Relaxed structures: P63/mmc MoTe2(0001) on C2/m ZnV2O6(10-1)

6 cells of MoTe2(0001) on 2 of ZnV2O6(10-1), with [11-20] along [010]; the film is strained by −1.4% and −2.6% in the plane and +1.6% along its normal. The learned potential PET-MAD placed the film on the substrate, for up to three pairs of terminations. DFT then relaxed up to 6 Å on each side of the interface, with the rest of the substrate held and the rest of the film rigid, and the same atoms of each slab alone.

The interface (24 Mo, 72 O, 48 Te, 24 V and 12 Zn atoms), relaxed in r2SCAN+rVV10:
180
Lattice="3.4955 0 0 0 17.9526 0 0 0 60.48" pbc="T T F"
O 1.784 5.867 7.586
O 1.784 14.844 7.586
O 3.492 3.946 7.723
O 3.492 12.922 7.723
O 1.802 8.535 8.111
O 1.802 17.512 8.111
V 1.626 3.993 8.26
V 1.626 12.969 8.26
O 1.762 2.174 8.371
O 1.762 11.151 8.371
Zn 3.493 1.221 8.631
Zn 3.493 10.197 8.631
V 1.777 7.045 8.791
V 1.777 16.021 8.791
O 0.02 6.848 9.385
O 0.02 15.825 9.385
O 1.647 4.513 9.815
O 1.647 13.49 9.815
O 0.012 0.497 10.457
O 0.012 9.474 10.457
O 1.758 7.346 10.868
O 1.758 16.323 10.868
O 3.476 2.957 11.396
V 0.005 7.144 11.42
O 3.476 11.933 11.396
V 0.005 16.12 11.42
Zn 1.752 4.259 11.706
Zn 1.752 13.236 11.706
V 3.492 1.376 11.891
V 3.492 10.353 11.891
O 3.491 5.575 11.966
O 3.491 14.552 11.966
O 1.745 1.195 12.438
O 1.745 10.172 12.438
O 0 8.098 12.825
O 0 17.075 12.825
O 1.748 3.813 13.576
O 1.748 12.79 13.576
O 0 1.74 13.955
O 0 10.716 13.955
O 1.748 6.361 14.433
O 1.748 15.337 14.433
V 1.748 1.586 14.508
V 1.748 10.563 14.508
Zn 0 7.67 14.738
Zn 0 16.646 14.738
O 1.748 0.002 15.042
V 1.748 4.777 14.967
O 1.748 8.978 15.042
V 1.748 13.753 14.967
O 0 4.623 15.52
O 0 13.599 15.52
O 1.748 2.55 15.9
O 1.748 11.526 15.9
O 0 7.241 16.65
O 0 16.217 16.65
O 1.748 5.168 17.03
O 1.748 14.144 17.03
O 0 0.812 17.508
O 0 9.789 17.508
V 0 5.014 17.583
V 0 13.99 17.583
Zn 1.748 2.121 17.812
Zn 1.748 11.097 17.812
V 0 8.204 18.042
V 0 17.18 18.042
O 0 3.43 18.117
O 0 12.406 18.117
O 1.748 8.051 18.595
O 1.748 17.027 18.595
O 0 5.977 18.974
O 0 14.954 18.974
O 1.748 1.692 19.725
O 1.748 10.669 19.725
O 3.491 8.585 20.116
O 0.004 17.561 20.116
O 1.615 4.209 20.592
O 1.878 13.185 20.593
V 1.745 8.41 20.665
V 1.75 17.386 20.666
Zn 3.446 5.557 20.845
Zn 0.049 14.533 20.846
V 1.607 2.64 21.123
V 1.886 11.616 21.124
O 1.711 6.821 21.157
O 1.784 15.796 21.156
O 3.342 2.449 21.699
O 0.151 11.425 21.699
O 1.731 0.307 22.096
O 1.763 9.285 22.095
O 3.325 5.248 22.737
O 0.166 14.227 22.74
O 1.535 2.945 23.169
O 1.956 11.92 23.169
V 3.252 2.755 23.758
V 0.239 11.729 23.758
Zn 1.331 8.585 23.928
Zn 2.157 17.562 23.932
O 3.063 7.617 24.129
O 0.425 16.593 24.136
V 3.28 5.824 24.277
V 0.209 14.8 24.281
O 3.159 1.269 24.481
O 0.333 10.243 24.481
O 1.401 5.861 24.817
O 2.087 14.834 24.821
O 3.189 3.913 24.972
O 0.3 12.886 24.974
Te 0.868 2.551 27.736
Te 0.863 8.54 27.733
Te 2.568 11.526 27.729
Te 2.573 17.52 27.732
Te 2.638 5.553 27.771
Te 0.799 14.533 27.765
Mo 2.605 1.562 29.559
Mo 0.88 4.548 29.566
Mo 2.612 7.556 29.564
Mo 0.831 10.539 29.555
Mo 2.557 13.525 29.559
Mo 0.824 16.534 29.562
Te 0.861 2.551 31.384
Te 2.624 5.549 31.384
Te 0.858 8.545 31.382
Te 2.575 11.528 31.378
Te 0.812 14.524 31.378
Te 2.578 17.518 31.383
Te 2.591 1.572 34.901
Te 0.843 4.564 34.901
Te 2.591 7.556 34.901
Te 0.843 10.548 34.901
Te 2.591 13.54 34.901
Te 0.843 16.533 34.901
Mo 0.843 2.567 36.721
Mo 2.591 5.559 36.721
Mo 0.843 8.551 36.721
Mo 2.591 11.543 36.721
Mo 0.843 14.535 36.721
Mo 2.591 17.527 36.721
Te 2.59 1.572 38.542
Te 0.842 4.564 38.542
Te 2.59 7.556 38.542
Te 0.842 10.548 38.542
Te 2.59 13.54 38.542
Te 0.842 16.532 38.542
Te 0.836 2.562 42.131
Te 2.584 5.554 42.131
Te 0.836 8.546 42.131
Te 2.584 11.538 42.131
Te 0.836 14.53 42.131
Te 2.584 17.522 42.131
Mo 2.584 1.567 43.951
Mo 0.836 4.559 43.951
Mo 2.584 7.551 43.951
Mo 0.836 10.543 43.951
Mo 2.584 13.536 43.951
Mo 0.836 16.528 43.951
Te 0.837 2.562 45.77
Te 2.585 5.554 45.77
Te 0.837 8.546 45.77
Te 2.585 11.538 45.77
Te 0.837 14.53 45.77
Te 2.585 17.522 45.77
Te 2.592 1.573 49.28
Te 0.844 4.565 49.28
Te 2.592 7.557 49.28
Te 0.844 10.549 49.28
Te 2.592 13.541 49.28
Te 0.844 16.534 49.28
Mo 0.843 2.565 51.1
Mo 2.591 5.557 51.1
Mo 0.843 8.549 51.1
Mo 2.591 11.541 51.1
Mo 0.843 14.534 51.1
Mo 2.591 17.526 51.1
Te 2.592 1.572 52.915
Te 0.844 4.564 52.915
Te 2.592 7.556 52.915
Te 0.844 10.548 52.915
Te 2.592 13.54 52.915
Te 0.844 16.532 52.915

The strained slab of P63/mmc MoTe2(0001) alone (24 Mo and 48 Te atoms), relaxed in r2SCAN+rVV10:
72
Lattice="3.4955 0 0 0 17.9526 0 0 0 38.4" pbc="T T F"
Te 0.843 2.568 6.622
Te 2.591 5.559 6.622
Te 0.843 8.553 6.623
Te 2.591 11.546 6.623
Te 0.844 14.536 6.623
Te 2.591 17.527 6.624
Mo 2.59 1.575 8.437
Mo 0.842 4.566 8.437
Mo 2.589 7.559 8.437
Mo 0.842 10.551 8.438
Mo 2.59 13.544 8.438
Mo 0.842 16.535 8.438
Te 0.843 2.568 10.257
Te 2.59 5.559 10.256
Te 0.842 8.551 10.258
Te 2.59 11.543 10.259
Te 0.843 14.535 10.259
Te 2.591 17.528 10.258
Te 2.583 1.59 13.764
Te 0.835 4.582 13.764
Te 2.583 7.574 13.764
Te 0.835 10.566 13.764
Te 2.583 13.558 13.764
Te 0.835 16.55 13.764
Mo 0.836 2.585 15.584
Mo 2.583 5.577 15.584
Mo 0.836 8.569 15.584
Mo 2.583 11.561 15.584
Mo 0.836 14.553 15.584
Mo 2.583 17.545 15.584
Te 2.582 1.59 17.405
Te 0.835 4.582 17.405
Te 2.582 7.574 17.405
Te 0.835 10.566 17.405
Te 2.582 13.558 17.405
Te 0.835 16.55 17.405
Te 0.829 2.58 20.995
Te 2.576 5.572 20.995
Te 0.829 8.564 20.995
Te 2.576 11.556 20.995
Te 0.829 14.548 20.995
Te 2.576 17.54 20.995
Mo 2.576 1.585 22.814
Mo 0.829 4.577 22.814
Mo 2.576 7.569 22.814
Mo 0.829 10.561 22.814
Mo 2.576 13.553 22.814
Mo 0.829 16.545 22.814
Te 0.83 2.579 24.634
Te 2.578 5.571 24.634
Te 0.83 8.563 24.634
Te 2.578 11.556 24.634
Te 0.83 14.548 24.634
Te 2.578 17.54 24.634
Te 2.585 1.591 28.143
Te 0.837 4.583 28.143
Te 2.585 7.575 28.143
Te 0.837 10.567 28.143
Te 2.585 13.559 28.143
Te 0.837 16.551 28.143
Mo 0.836 2.583 29.964
Mo 2.584 5.575 29.964
Mo 0.836 8.567 29.964
Mo 2.584 11.559 29.964
Mo 0.836 14.551 29.964
Mo 2.584 17.543 29.964
Te 2.585 1.589 31.778
Te 0.837 4.582 31.778
Te 2.585 7.574 31.778
Te 0.837 10.566 31.778
Te 2.585 13.558 31.778
Te 0.837 16.55 31.778
